Relaxed structures from a DFT study of Sc(CH3C(CH2)CH3)I2 adsorbed on Al/Sc-terminated Al3Sc(111)

They can include metastable forms and reference structures, such as a clean host or a free molecule. Learned potentials proposed many of the starting structures, and made any amorphous part.

A slab (Al48C4H8I2Sc17), relaxed in rev-vdW-DF2 with the first 32 atoms held:
79
Lattice="11.5808 0 0 -5.7904 10.0292 0 0 0 27.5" pbc="T T F"
Sc 0 0 6
Al 2.895 0 6
Sc 5.79 0 6
Al 8.686 0 6
Al -1.448 2.507 6
Al 1.448 2.507 6
Al 4.343 2.507 6
Al 7.238 2.507 6
Sc -2.895 5.015 6
Al 0 5.015 6
Sc 2.895 5.015 6
Al 5.79 5.015 6
Al -4.343 7.522 6
Al -1.448 7.522 6
Al 1.448 7.522 6
Al 4.343 7.522 6
Al 1.448 0.836 8.364
Al 4.343 0.836 8.364
Al 7.238 0.836 8.364
Al 10.133 0.836 8.364
Sc 0 3.343 8.364
Al 2.895 3.343 8.364
Sc 5.79 3.343 8.364
Al 8.686 3.343 8.364
Al -1.448 5.85 8.364
Al 1.448 5.85 8.364
Al 4.343 5.85 8.364
Al 7.238 5.85 8.364
Sc -2.895 8.358 8.364
Al 0 8.358 8.364
Sc 2.895 8.358 8.364
Al 5.79 8.358 8.364
Sc 2.894 1.675 10.713
Sc 8.675 1.669 10.698
Sc -0.005 6.691 10.714
Sc 5.787 6.687 10.702
Al 0.008 1.677 10.752
Al 5.782 1.711 10.767
Al -1.446 4.193 10.755
Al 1.416 4.166 10.778
Al 4.367 4.173 10.772
Al 7.213 4.18 10.791
Al -2.907 6.709 10.806
Al 2.898 6.717 10.768
Al -4.337 9.179 10.798
Al -1.491 9.173 10.773
Al 1.468 9.172 10.758
Al 4.332 9.178 10.782
Al -1.448 2.524 12.974
Sc 2.899 5.02 13.11
Sc -0.012 10.026 13.055
Sc -0.015 0.049 13.243
Al 1.501 2.514 13.164
Al 4.372 2.531 13.228
Al 7.181 2.483 13.189
Al 5.788 4.998 13.224
Al 0.028 5.054 13.166
Al -4.34 7.535 13.25
Al 1.472 7.547 13.212
Al 4.337 7.536 13.212
Al -1.472 7.555 13.218
Al -2.889 9.992 13.204
Al 2.837 9.986 13.166
Sc -2.86 4.987 13.256
Sc -0.257 3.198 15.416
H 2.983 5.947 15.435
H 3.424 4.253 15.949
I 11.19 0.475 16.199
I 8.949 4.539 16.22
H 0.763 6.91 16.2
C 3.004 5.216 16.275
C 1.654 5.087 16.903
H 3.711 5.667 16.994
C 0.919 6.366 17.15
H 1.793 2.976 17.216
C 1.176 3.878 17.303
H -0.055 6.209 17.63
H 1.534 7.027 17.784
H 0.275 3.812 17.926

A slab (Al48C4H8I2Sc17), relaxed in rev-vdW-DF2 with the first 32 atoms held:
79
Lattice="11.5808 0 0 -5.7904 10.0292 0 0 0 27.5" pbc="T T F"
Sc 0 0 6
Al 2.895 0 6
Sc 5.79 0 6
Al 8.686 0 6
Al -1.448 2.507 6
Al 1.448 2.507 6
Al 4.343 2.507 6
Al 7.238 2.507 6
Sc -2.895 5.015 6
Al 0 5.015 6
Sc 2.895 5.015 6
Al 5.79 5.015 6
Al -4.343 7.522 6
Al -1.448 7.522 6
Al 1.448 7.522 6
Al 4.343 7.522 6
Al 1.448 0.836 8.364
Al 4.343 0.836 8.364
Al 7.238 0.836 8.364
Al 10.133 0.836 8.364
Sc 0 3.343 8.364
Al 2.895 3.343 8.364
Sc 5.79 3.343 8.364
Al 8.686 3.343 8.364
Al -1.448 5.85 8.364
Al 1.448 5.85 8.364
Al 4.343 5.85 8.364
Al 7.238 5.85 8.364
Sc -2.895 8.358 8.364
Al 0 8.358 8.364
Sc 2.895 8.358 8.364
Al 5.79 8.358 8.364
Sc 2.892 1.672 10.702
Sc 8.681 1.677 10.714
Sc -0.01 6.683 10.699
Sc 5.79 6.689 10.713
Al 0.003 1.703 10.769
Al 5.779 1.694 10.806
Al -1.427 4.158 10.758
Al 1.438 4.164 10.782
Al 4.349 4.165 10.798
Al 7.196 4.159 10.773
Al -2.902 6.726 10.768
Al 2.903 6.691 10.753
Al -4.318 9.187 10.771
Al -1.472 9.194 10.791
Al 1.45 9.208 10.755
Al 4.312 9.181 10.777
Al 1.448 7.54 12.975
Sc 0.006 0.004 13.109
Sc 8.675 5.011 13.055
Al 8.717 0.039 13.165
Al -1.422 2.531 13.216
Al 1.443 2.521 13.212
Al 4.346 2.521 13.25
Al 7.215 2.542 13.216
Al -0.058 4.97 13.164
Al 5.797 4.977 13.204
Sc 2.88 5.064 13.243
Al -4.312 7.545 13.225
Al -1.502 7.498 13.192
Al 4.398 7.527 13.163
Al -2.895 10.012 13.223
Sc 0.038 10.003 13.257
H 0.129 0.907 15.439
Sc 2.644 8.215 15.415
H -5.241 9.232 15.934
H 9.508 1.892 16.227
I 2.486 5.493 16.196
I 0.284 9.578 16.224
C 0.144 0.168 16.273
C 10.378 0.05 16.907
H 0.861 0.603 16.992
C 9.661 1.336 17.17
H 4.699 7.964 17.198
C 4.095 8.873 17.297
H 8.687 1.188 17.654
H 10.288 1.982 17.808
H 3.196 8.813 17.924

A slab (Al48C4H8I2Sc17), relaxed in rev-vdW-DF2 with the first 32 atoms held:
79
Lattice="11.5808 0 0 -5.7904 10.0292 0 0 0 27.5" pbc="T T F"
Sc 0 0 6
Al 2.895 0 6
Sc 5.79 0 6
Al 8.686 0 6
Al -1.448 2.507 6
Al 1.448 2.507 6
Al 4.343 2.507 6
Al 7.238 2.507 6
Sc -2.895 5.015 6
Al 0 5.015 6
Sc 2.895 5.015 6
Al 5.79 5.015 6
Al -4.343 7.522 6
Al -1.448 7.522 6
Al 1.448 7.522 6
Al 4.343 7.522 6
Al 1.448 0.836 8.364
Al 4.343 0.836 8.364
Al 7.238 0.836 8.364
Al 10.133 0.836 8.364
Sc 0 3.343 8.364
Al 2.895 3.343 8.364
Sc 5.79 3.343 8.364
Al 8.686 3.343 8.364
Al -1.448 5.85 8.364
Al 1.448 5.85 8.364
Al 4.343 5.85 8.364
Al 7.238 5.85 8.364
Sc -2.895 8.358 8.364
Al 0 8.358 8.364
Sc 2.895 8.358 8.364
Al 5.79 8.358 8.364
Sc 2.887 1.67 10.711
Sc 8.681 1.68 10.712
Sc -0.001 6.688 10.719
Sc 5.795 6.686 10.701
Al 0.003 1.705 10.771
Al 5.775 1.693 10.801
Al -1.429 4.163 10.754
Al 1.437 4.162 10.783
Al 4.347 4.162 10.797
Al 7.194 4.16 10.772
Al -2.897 6.728 10.768
Al 2.904 6.692 10.752
Al -4.32 9.187 10.773
Al -1.477 9.192 10.797
Al 1.448 9.208 10.751
Al 4.313 9.181 10.757
Al 1.469 7.566 13.008
Al 8.706 0.035 13.112
Sc 8.671 5.018 13.053
Al 4.398 7.498 13.112
Sc 5.761 10.019 13.099
Al -1.43 2.538 13.214
Al 1.422 2.499 13.248
Al 4.339 2.525 13.246
Al 7.213 2.553 13.203
Al -0.063 4.964 13.16
Al 5.792 4.978 13.209
Sc 2.871 5.058 13.236
Al -4.318 7.548 13.21
Al -1.499 7.509 13.213
Al -2.92 10.014 13.261
Sc 0.034 10.014 13.254
Sc 2.85 8.286 15.418
H 11.49 0.123 15.561
I 2.33 5.55 16.136
C 10.583 0.002 16.17
H 6.451 7.996 16.208
I 0.486 9.726 16.188
H 9.951 0.887 16.276
H 5.162 6.853 16.662
C 5.65 7.807 16.936
C 4.678 8.954 17.001
H 6.096 7.643 17.932
H 2.886 8.079 17.931
C 3.631 8.894 18.083
H 3.085 9.838 18.197
H 4.11 8.633 19.042

A slab (Al48C4H8I2Sc17), relaxed in rev-vdW-DF2 with the first 32 atoms held:
79
Lattice="11.5808 0 0 -5.7904 10.0292 0 0 0 27.5" pbc="T T F"
Sc 0 0 6
Al 2.895 0 6
Sc 5.79 0 6
Al 8.686 0 6
Al -1.448 2.507 6
Al 1.448 2.507 6
Al 4.343 2.507 6
Al 7.238 2.507 6
Sc -2.895 5.015 6
Al 0 5.015 6
Sc 2.895 5.015 6
Al 5.79 5.015 6
Al -4.343 7.522 6
Al -1.448 7.522 6
Al 1.448 7.522 6
Al 4.343 7.522 6
Al 1.448 0.836 8.364
Al 4.343 0.836 8.364
Al 7.238 0.836 8.364
Al 10.133 0.836 8.364
Sc 0 3.343 8.364
Al 2.895 3.343 8.364
Sc 5.79 3.343 8.364
Al 8.686 3.343 8.364
Al -1.448 5.85 8.364
Al 1.448 5.85 8.364
Al 4.343 5.85 8.364
Al 7.238 5.85 8.364
Sc -2.895 8.358 8.364
Al 0 8.358 8.364
Sc 2.895 8.358 8.364
Al 5.79 8.358 8.364
Sc 2.901 1.668 10.684
Sc 8.681 1.67 10.688
Sc -0.002 6.693 10.694
Sc 5.785 6.688 10.695
Al -0.011 1.67 10.764
Al 5.796 1.694 10.781
Al -1.421 4.165 10.758
Al 1.444 4.19 10.765
Al 4.351 4.178 10.796
Al 7.198 4.161 10.767
Al -2.899 6.73 10.769
Al 2.894 6.703 10.823
Al -4.339 9.186 10.794
Al -1.465 9.176 10.782
Al 1.465 9.182 10.788
Al 4.329 9.184 10.817
Al 1.341 2.571 12.99
Sc 8.676 5.019 13.047
Sc 5.789 0.001 13.143
Al -2.869 9.933 13.141
Al 4.437 2.528 13.152
Al 7.252 2.517 13.217
Al -1.475 2.559 13.178
Al -0.059 5.01 13.183
Al 5.803 5.005 13.207
Al -4.329 7.512 13.207
Al -1.449 7.506 13.244
Al 1.468 7.535 13.223
Al 2.897 10.001 13.201
Sc 0.037 0.034 13.26
Sc 2.884 4.961 13.267
Al 4.329 7.528 13.252
H 6.664 0.391 15.42
Sc 2.653 1.791 15.353
H -0.365 9.171 15.919
I 0.29 0.463 16.212
H 6.357 2.784 16.214
I 2.657 4.504 16.219
C 0.251 10.019 16.254
C 5.243 1.08 16.89
H 0.999 9.63 16.967
C 5.973 2.357 17.159
H -2.307 9.924 17.151
C 3.95 0.881 17.26
H 5.347 3.107 17.655
H 6.859 2.15 17.783
H 3.425 1.619 17.88

A slab (Al48C4H8I2Sc17), relaxed in rev-vdW-DF2 with the first 32 atoms held:
79
Lattice="11.5808 0 0 -5.7904 10.0292 0 0 0 27.5" pbc="T T F"
Sc 0 0 6
Al 2.895 0 6
Sc 5.79 0 6
Al 8.686 0 6
Al -1.448 2.507 6
Al 1.448 2.507 6
Al 4.343 2.507 6
Al 7.238 2.507 6
Sc -2.895 5.015 6
Al 0 5.015 6
Sc 2.895 5.015 6
Al 5.79 5.015 6
Al -4.343 7.522 6
Al -1.448 7.522 6
Al 1.448 7.522 6
Al 4.343 7.522 6
Al 1.448 0.836 8.364
Al 4.343 0.836 8.364
Al 7.238 0.836 8.364
Al 10.133 0.836 8.364
Sc 0 3.343 8.364
Al 2.895 3.343 8.364
Sc 5.79 3.343 8.364
Al 8.686 3.343 8.364
Al -1.448 5.85 8.364
Al 1.448 5.85 8.364
Al 4.343 5.85 8.364
Al 7.238 5.85 8.364
Sc -2.895 8.358 8.364
Al 0 8.358 8.364
Sc 2.895 8.358 8.364
Al 5.79 8.358 8.364
Sc 2.889 1.673 10.715
Sc 8.671 1.67 10.704
Al 1.438 4.188 10.75
Sc -0.005 6.694 10.712
Sc 5.791 6.685 10.712
Al -0.016 1.678 10.754
Al 5.785 1.713 10.767
Al -1.427 4.165 10.758
Al 4.359 4.183 10.789
Al 7.205 4.171 10.778
Al -2.905 6.722 10.775
Al 2.905 6.706 10.797
Al -4.341 9.178 10.781
Al -1.48 9.176 10.761
Al 1.481 9.175 10.766
Al 4.327 9.175 10.8
Al 1.427 2.538 13.016
Sc 5.797 0.004 13.052
Al 10.08 2.49 13.108
Sc -2.869 5.003 13.108
Al -0.032 5.041 13.108
Sc 0.017 0.042 13.236
Al 4.391 2.507 13.193
Al 7.211 2.524 13.225
Sc 2.855 4.998 13.246
Al -4.32 7.524 13.244
Al -1.467 7.55 13.224
Al 1.468 7.57 13.19
Al -2.851 9.979 13.157
Al 2.881 9.996 13.213
Al 5.795 5 13.259
Al 4.342 7.531 13.252
Sc 0.028 3.27 15.419
H -2.844 5.117 15.554
I 0.5 0.531 16.153
H 7.992 2.958 16.207
I 2.384 4.723 16.187
C -1.933 5 16.161
H -1.299 5.883 16.257
H 9.256 1.825 16.749
C 8.772 2.795 16.964
C -1.825 3.932 17.005
H -0.033 3.061 17.935
H 8.297 2.684 17.954
C -0.775 3.88 18.084
H -0.225 4.823 18.187
H -1.25 3.629 19.046
